Relaxed crystal structures

Ti2TaS5 (P63/mmc), relaxed in r2SCAN+rVV10:
{"group": "P6_3/mmc", "cell": {"a": 3.39, "c": 30.126}, "sites": [["Ti", "4f", "1/3", "2/3", 0.6964], ["Ta", "2a", 0, 0, 0], ["S", "2c", "1/3", "2/3", 0.25], ["S", "4e", 0, 0, 0.1512], ["S", "4f", "1/3", "2/3", 0.5501]]}

Ti2TaS5 (P-1), relaxed in r2SCAN+rVV10:
{"group": "P-1", "cell": {"a": 5.872, "b": 8.993, "c": 6.694, "alpha": 117.95, "beta": 89.62, "gamma": 108.39}, "sites": [["Ti", "1a", 0, 0, 0], ["Ti", "1f", 0.5, 0, 0.5], ["Ti", "2i", 0.4037, 0.7963, 0.9988], ["Ta", "2i", 0.188, 0.41, -0.0006], ["S", "2i", 0.3814, 0.1008, 0.2507], ["S", "2i", 0.5765, 0.4976, 0.2506], ["S", "2i", 0.7875, 0.8995, 0.2522], ["S", "2i", 0.9752, 0.2934, 0.2421], ["S", "2i", 0.1856, 0.706, 0.268]]}

Ti2TaS5 (P-3m1), relaxed in r2SCAN+rVV10:
{"group": "P-3m1", "cell": {"a": 6.729, "c": 29.54}, "sites": [["Ti", "1a", 0, 0, 0], ["Ti", "3e", 0.5, 0, 0], ["Ti", "2c", 0, 0, 0.0976], ["Ta", "2c", 0, 0, 0.2021], ["Ta", "6i", 0.4937, 0.5063, 0.2019], ["Ti", "2c", 0, 0, 0.3055], ["Ti", "2c", 0, 0, 0.403], ["Ti", "6i", 0.5046, 0.4954, 0.4036], ["S", "6i", 0.1678, 0.8322, 0.0504], ["S", "2d", "2/3", "1/3", 0.0471], ["S", "6i", 0.8327, 0.1673, 0.1496], ["S", "2d", "1/3", "2/3", 0.1484], ["S", "6i", 0.8323, 0.1677, 0.2542], ["S", "2d", "1/3", "2/3", 0.2553], ["S", "6i", 0.168, 0.832, 0.3526], ["S", "2d", "2/3", "1/3", 0.3537], ["S", "6i", 0.8332, 0.1668, 0.4516], ["S", "2d", "1/3", "2/3", 0.4487]]}

Ti2TaS5 (Cmcm), relaxed in r2SCAN+rVV10:
{"group": "Cmcm", "cell": {"a": 16.765, "b": 5.821, "c": 23.624}, "sites": [["Ti", "4a", 0, 0, 0], ["Ti", "8e", 0.2049, 0, 0], ["Ti", "8e", 0.3984, 0, 0], ["Ti", "8f", 0, 0.0014, 0.122], ["Ti", "4c", 0, 0.0019, 0.25], ["Ta", "8g", 0.2034, -0.0041, 0.25], ["Ta", "8g", 0.3972, 0.0037, 0.25], ["S", "8f", 0, 0.3383, 0.0627], ["S", "16h", 0.1992, 0.3308, 0.0606], ["S", "16h", 0.3988, 0.3315, 0.0627], ["S", "8f", 0, 0.6674, 0.1854], ["S", "16h", 0.1999, 0.6679, 0.1838], ["S", "16h", 0.3996, 0.6654, 0.1851]]}

Ti2TaS5 (C2/m), relaxed in r2SCAN+rVV10:
{"group": "C2/m", "cell": {"a": 5.83, "b": 16.795, "c": 29.489, "beta": 90.02}, "sites": [["Ti", "2a", 0, 0, 0], ["Ti", "4g", 0, 0.2051, 0], ["Ti", "4g", 0, 0.3984, 0], ["Ti", "4i", 0.0018, 0, 0.097], ["Ta", "4i", -0.001, 0, 0.2008], ["Ta", "8j", -0.0115, 0.2016, 0.2008], ["Ta", "8j", 0.0072, 0.3987, 0.2008], ["Ti", "4i", 0.002, 0, 0.3044], ["Ti", "4i", 0.0015, 0, 0.4017], ["Ti", "8j", 0.0001, 0.205, 0.4016], ["Ti", "8j", 0, 0.3981, 0.4016], ["Ti", "2c", 0, 0, 0.5], ["S", "4i", 0.3386, 0, 0.0502], ["S", "8j", 0.3309, 0.1992, 0.0485], ["S", "8j", 0.3316, 0.3988, 0.0503], ["S", "4i", 0.665, 0, 0.1479], ["S", "8j", 0.6629, 0.2005, 0.1479], ["S", "8j", 0.6663, 0.3991, 0.1485], ["S", "4i", 0.665, 0, 0.2537], ["S", "8j", 0.6631, 0.2005, 0.2536], ["S", "8j", 0.6665, 0.399, 0.2531], ["S", "4i", 0.339, 0, 0.3514], ["S", "8j", 0.3306, 0.1992, 0.3531], ["S", "8j", 0.3321, 0.3989, 0.3513], ["S", "4i", 0.6631, 0, 0.4514], ["S", "8j", 0.6692, 0.1993, 0.4502], ["S", "8j", 0.6689, 0.3988, 0.4518]]}

Ti2TaS5 (P3m1), relaxed in r2SCAN+rVV10:
{"group": "P3m1", "cell": {"a": 6.723, "c": 29.591}, "sites": [["Ti", "1a", 0, 0, 0.0005], ["Ti", "3d", 0.5047, 0.4953, -0.0003], ["S", "3d", 0.1681, 0.8319, 0.0507], ["S", "1c", "2/3", "1/3", 0.0495], ["Ti", "1a", 0, 0, 0.0976], ["S", "3d", 0.8322, 0.1678, 0.1489], ["S", "1b", "1/3", "2/3", 0.148], ["Ta", "1a", 0, 0, 0.2011], ["Ta", "3d", 0.494, 0.506, 0.2014], ["S", "3d", 0.833, 0.167, 0.2537], ["S", "1b", "1/3", "2/3", 0.2549], ["Ti", "1a", 0, 0, 0.304], ["S", "3d", 0.1671, 0.8329, 0.3536], ["S", "1c", "2/3", "1/3", 0.3526], ["Ta", "1a", 0, 0, 0.406], ["Ta", "3d", 0.5059, 0.4941, 0.406], ["S", "3d", 0.1675, 0.8325, 0.4584], ["S", "1c", "2/3", "1/3", 0.4595], ["Ti", "1a", 0, 0, 0.5101], ["S", "3d", 0.8331, 0.1669, 0.5594], ["S", "1b", "1/3", "2/3", 0.5618], ["Ti", "1a", 0, 0, 0.6108], ["Ti", "3d", 0.5002, 0.4998, 0.6091], ["S", "3d", 0.1686, 0.8314, 0.6598], ["S", "1c", "2/3", "1/3", 0.6564], ["Ti", "1a", 0, 0, 0.7078], ["S", "3d", 0.8318, 0.1682, 0.7565], ["S", "1b", "1/3", "2/3", 0.7578], ["Ti", "1a", 0, 0, 0.8066], ["Ti", "3d", 0.4957, 0.5043, 0.8075], ["S", "3d", 0.1663, 0.8337, 0.8553], ["S", "1c", "2/3", "1/3", 0.853], ["S", "3d", 0.8333, 0.1667, 0.9518], ["S", "1b", "1/3", "2/3", 0.9546]]}

Ti2TaS5 (Aem2), relaxed in r2SCAN+rVV10:
{"group": "Aem2", "cell": {"a": 14.586, "b": 6.776, "c": 11.71}, "sites": [["Ti", "4c", 0.215, 0.25, 0], ["Ti", "4c", 0.3966, 0.25, 0.1681], ["Ti", "8d", 0.3968, 0.0068, 0.915], ["Ta", "4a", 0, 0, 0.2496], ["Ta", "4c", 0.0016, 0.25, 0.5065], ["S", "4b", 0.5, 0, 0.2506], ["S", "4c", 0.106, 0.25, 0.6707], ["S", "4c", 0.1065, 0.25, 0.1694], ["S", "4c", 0.3023, 0.25, 0.8307], ["S", "4c", 0.305, 0.25, 0.336], ["S", "4c", 0.5004, 0.25, 0.505], ["S", "8d", 0.1047, 0.0026, 0.9195], ["S", "8d", 0.304, 0.0005, 0.585]]}
